Relaxed crystal structures

Ni2Ge3O8 (C2/m), relaxed in HSE06:
{"group": "C2/m", "cell": {"a": 9.636, "b": 5.694, "c": 4.887, "beta": 98.02}, "sites": [["Ni", "4i", 0.2898, 0, 0.9357], ["Ge", "2a", 0, 0, 0], ["Ge", "4h", 0, 0.2591, 0.5], ["O", "4i", 0.0987, 0, 0.3538], ["O", "4i", 0.395, 0, 0.6173], ["O", "8j", 0.1149, 0.2265, 0.8546]]}

SrCoGe2O6 (C2/c), relaxed in HSE06:
{"group": "C2/c", "cell": {"a": 10.283, "b": 9.288, "c": 5.507, "beta": 105.7}, "sites": [["Sr", "4e", 0, 0.1959, 0.25], ["Co", "4e", 0, 0.592, 0.25], ["Ge", "8f", 0.2186, 0.0958, 0.7891], ["O", "8f", 0.1076, 0.4158, 0.1317], ["O", "8f", 0.1461, 0.0195, 0.0203], ["O", "8f", 0.1434, 0.2583, 0.69]]}

NiGeTeO6 (P-31c), relaxed in HSE06:
{"group": "P-31c", "cell": {"a": 4.958, "c": 8.942}, "sites": [["Ni", "2b", 0, 0, 0], ["Ge", "2c", "1/3", "2/3", 0.25], ["Te", "2d", "2/3", "1/3", 0.25], ["O", "12i", 0.004, 0.3578, 0.1347]]}

SrMnGe2O6 (C2/c), relaxed in HSE06:
{"group": "C2/c", "cell": {"a": 10.408, "b": 9.447, "c": 5.538, "beta": 104.99}, "sites": [["Sr", "4e", 0, 0.1931, 0.25], ["Mn", "4e", 0, 0.594, 0.25], ["Ge", "8f", 0.2175, 0.0948, 0.7817], ["O", "8f", 0.1113, 0.4128, 0.1381], ["O", "8f", 0.1409, 0.2527, 0.6831], ["O", "8f", 0.1475, 0.0211, 0.018]]}

GeVO(PO4) (P-1), relaxed in HSE06:
{"group": "P-1", "cell": {"a": 5.287, "b": 6.544, "c": 6.893, "alpha": 113.04, "beta": 107.48, "gamma": 95.57}, "sites": [["Ge", "2i", 0.1652, 0.2755, 0.0188], ["V", "2i", 0.34, 0.8611, 0.7439], ["P", "2i", 0.3244, 0.3064, 0.605], ["O", "2i", 0.0595, 0.2665, 0.4169], ["O", "2i", 0.284, 0.1726, 0.7413], ["O", "2i", 0.2806, 0.0217, 0.0332], ["O", "2i", 0.4495, 0.7612, 0.4808], ["O", "2i", 0.4186, 0.5654, 0.7783]]}

NiGeTeO6 (P312), relaxed in HSE06:
{"group": "P312", "cell": {"a": 4.958, "c": 4.473}, "sites": [["Ni", "1a", 0, 0, 0], ["Ge", "1d", "1/3", "2/3", 0.5], ["Te", "1f", "2/3", "1/3", 0.5], ["O", "6l", 0.0038, 0.3578, 0.2694]]}

GeVO(PO4) (Pna21), relaxed in HSE06:
{"group": "Pna2_1", "cell": {"a": 7.112, "b": 8.506, "c": 6.595}, "sites": [["Ge", "4a", 0.456, -0.0838, 0.03], ["V", "4a", 0.1728, 0.1946, 0.2533], ["P", "4a", 0.8843, 0.9076, 0.2822], ["O", "4a", 0.7375, 0.0422, 0.303], ["O", "4a", 0.0798, 0.979, 0.2614], ["O", "4a", 0.1612, 0.1917, 0.5893], ["O", "4a", 0.1349, 0.2046, 0.9618], ["O", "4a", 0.4361, 0.1915, 0.3143]]}
